Relaxed structures: I41/amd YSi2(001) on P-3m1 CaMg2Sb2(0001)

6 cells of YSi2(001) on 5 of CaMg2Sb2(0001), with [100] along [1-100]; the film is strained by +1.9% and −1.9% in the plane and +0.3% along its normal. The learned potential PET-MAD placed the film on the substrate, for up to three pairs of terminations. DFT then relaxed up to 6 Å on each side of the interface, with the rest of the substrate held and the rest of the film rigid, and the same atoms of each slab alone.

The interface (15 Ca, 30 Mg, 30 Sb, 48 Si and 24 Y atoms), relaxed in r2SCAN+rVV10:
147
Lattice="0 8.0572 0 -11.6295 -4.0286 0 0 0 50.4" pbc="T T F"
Mg -9.306 -2.681 7.454
Mg -6.981 1.347 7.454
Mg -2.329 1.347 7.454
Mg -4.655 5.376 7.454
Mg -0.003 5.376 7.454
Sb -6.979 -1.34 8.049
Sb -9.305 2.689 8.049
Sb -4.653 2.689 8.049
Sb -0.001 2.689 8.049
Sb -2.327 6.717 8.049
Ca -11.626 -4.027 10.005
Ca -9.3 0.002 10.005
Ca -4.648 0.002 10.005
Ca -6.974 4.031 10.005
Ca -2.322 4.031 10.005
Sb -9.304 -2.686 11.832
Sb -6.978 1.343 11.832
Sb -2.326 1.343 11.832
Sb -4.652 5.371 11.832
Sb 0 5.371 11.832
Mg -6.978 -1.343 12.759
Mg -9.304 2.686 12.759
Mg -4.652 2.686 12.759
Mg 0 2.686 12.759
Mg -2.326 6.714 12.759
Mg -9.304 -2.686 14.737
Mg -6.978 1.343 14.737
Mg -2.326 1.343 14.737
Mg -4.652 5.371 14.737
Mg 0 5.371 14.737
Sb -6.978 -1.343 15.665
Sb -9.304 2.686 15.665
Sb -4.652 2.686 15.665
Sb 0 2.686 15.665
Sb -2.326 6.714 15.665
Ca -9.304 0 17.517
Ca -4.652 0 17.517
Ca 0 0 17.517
Ca -6.978 4.029 17.517
Ca -2.326 4.029 17.517
Sb -9.304 -2.686 19.37
Sb -6.978 1.343 19.37
Sb -2.326 1.343 19.37
Sb -4.652 5.371 19.37
Sb 0 5.371 19.37
Mg -6.978 -1.343 20.297
Mg -9.304 2.686 20.297
Mg -4.652 2.686 20.297
Mg 0 2.686 20.297
Mg -2.326 6.714 20.297
Mg -9.304 -2.686 22.275
Mg -6.978 1.343 22.275
Mg -2.326 1.343 22.275
Mg -4.652 5.371 22.275
Mg 0 5.371 22.275
Sb -6.982 -1.339 23.194
Sb -9.303 2.682 23.205
Sb -4.652 2.691 23.212
Sb 0 2.681 23.204
Sb -2.321 6.718 23.195
Ca -4.652 0.001 25.019
Ca -7.011 4.052 25.042
Ca -2.291 4.051 25.041
Ca -9.305 -0.014 25.062
Ca -11.627 4.015 25.063
Sb -4.649 5.424 26.793
Sb -9.281 -2.691 26.916
Sb -0.02 5.364 26.914
Sb -6.976 1.322 26.976
Sb -2.326 1.323 26.978
Mg -4.65 2.727 27.506
Mg -11.572 -1.375 27.744
Mg -9.359 2.654 27.743
Mg -6.928 -1.361 27.9
Mg -2.366 6.695 27.903
Si -4.651 -0.917 29.734
Si -8.688 -0.728 29.989
Si -4.65 3.599 29.997
Si -0.605 7.338 29.984
Si -8.516 3.545 30.086
Si -0.79 3.545 30.089
Y -6.612 1.329 30.201
Y -2.689 1.325 30.204
Y -10.518 -2.644 31.193
Y -10.415 1.373 31.194
Y -6.603 5.402 31.218
Y -2.705 5.406 31.219
Si -4.665 -0.557 32.093
Si -8.429 -0.613 32.269
Si -8.471 3.346 32.346
Si -4.643 3.306 32.268
Si -0.837 3.347 32.345
Si -0.876 7.44 32.269
Si -8.557 -2.65 33.517
Si -8.425 1.345 33.53
Si -4.652 1.326 33.503
Si -0.871 1.347 33.532
Si -4.65 5.422 33.471
Si -0.744 5.413 33.516
Y -6.565 -0.67 34.718
Y -2.734 -0.671 34.712
Y -10.463 -0.648 34.736
Y -10.466 3.379 34.727
Y -6.569 3.394 34.725
Y -2.73 3.393 34.729
Si -8.526 -2.664 35.826
Si -8.526 1.365 35.826
Si -4.649 1.365 35.826
Si -0.773 1.365 35.826
Si -4.649 5.393 35.826
Si -0.773 5.393 35.826
Si -10.464 -2.664 37.133
Si -10.464 1.364 37.133
Si -6.587 1.364 37.133
Si -2.711 1.364 37.133
Si -6.587 5.393 37.133
Si -2.711 5.393 37.133
Y -8.525 -0.651 38.226
Y -4.649 -0.651 38.226
Y -8.525 3.378 38.226
Y -4.649 3.378 38.226
Y -0.772 3.378 38.226
Y -0.772 7.406 38.226
Si -10.46 -2.668 39.442
Si -10.46 1.361 39.442
Si -6.583 1.361 39.442
Si -2.707 1.361 39.442
Si -6.583 5.389 39.442
Si -2.707 5.389 39.442
Si -10.461 -0.655 40.656
Si -6.584 -0.655 40.656
Si -2.708 -0.655 40.656
Si -10.461 3.373 40.656
Si -6.584 3.373 40.656
Si -2.708 3.373 40.656
Y -8.522 -2.668 41.867
Y -8.522 1.361 41.867
Y -4.645 1.361 41.867
Y -0.769 1.361 41.867
Y -4.645 5.389 41.867
Y -0.769 5.389 41.867
Si -10.461 -0.656 42.947
Si -6.585 -0.656 42.947
Si -2.708 -0.656 42.947
Si -10.461 3.373 42.947
Si -6.585 3.373 42.947
Si -2.708 3.373 42.947

The strained slab of I41/amd YSi2(001) alone (48 Si and 24 Y atoms), relaxed in r2SCAN+rVV10:
72
Lattice="0 8.0572 0 -11.6295 -4.0286 0 0 0 26.88" pbc="T T F"
Si -8.527 -0.639 7.029
Si -4.65 -0.638 7.029
Si -8.527 3.39 7.029
Si -4.65 3.39 7.029
Si -0.774 3.39 7.029
Si -0.774 7.419 7.029
Y -10.465 -2.653 8.136
Y -10.465 1.376 8.136
Y -6.588 1.376 8.136
Y -2.712 1.376 8.136
Y -6.588 5.404 8.136
Y -2.712 5.404 8.136
Si -8.527 -0.639 9.302
Si -4.65 -0.639 9.302
Si -8.527 3.39 9.302
Si -4.65 3.39 9.302
Si -0.774 3.39 9.302
Si -0.774 7.419 9.302
Si -8.526 -2.653 10.486
Si -8.526 1.376 10.486
Si -4.65 1.376 10.486
Si -0.773 1.376 10.486
Si -4.65 5.404 10.486
Si -0.773 5.404 10.486
Y -10.465 -0.638 11.695
Y -6.588 -0.638 11.695
Y -2.712 -0.638 11.695
Y -10.465 3.391 11.695
Y -6.588 3.391 11.695
Y -2.712 3.391 11.695
Si -8.526 -2.652 12.781
Si -8.526 1.377 12.781
Si -4.65 1.377 12.781
Si -0.773 1.377 12.781
Si -4.65 5.405 12.781
Si -0.773 5.405 12.781
Si -10.464 -2.652 14.089
Si -10.464 1.376 14.089
Si -6.588 1.376 14.089
Si -2.711 1.376 14.089
Si -6.588 5.405 14.089
Si -2.711 5.405 14.089
Y -8.526 -0.639 15.181
Y -4.649 -0.639 15.181
Y -8.526 3.39 15.181
Y -4.649 3.39 15.181
Y -0.773 3.39 15.181
Y -0.773 7.418 15.181
Si -10.46 -2.656 16.397
Si -10.46 1.373 16.397
Si -6.583 1.373 16.397
Si -2.707 1.373 16.397
Si -6.583 5.402 16.397
Si -2.707 5.402 16.397
Si -10.461 -0.643 17.612
Si -6.585 -0.643 17.612
Si -2.708 -0.643 17.612
Si -10.461 3.386 17.612
Si -6.585 3.385 17.612
Si -2.708 3.385 17.612
Y -8.522 -2.656 18.822
Y -8.522 1.373 18.822
Y -4.646 1.373 18.822
Y -0.769 1.373 18.822
Y -4.646 5.401 18.822
Y -0.769 5.401 18.822
Si -10.462 -0.644 19.902
Si -6.585 -0.644 19.902
Si -2.709 -0.644 19.902
Si -10.462 3.385 19.902
Si -6.585 3.385 19.902
Si -2.709 3.385 19.902
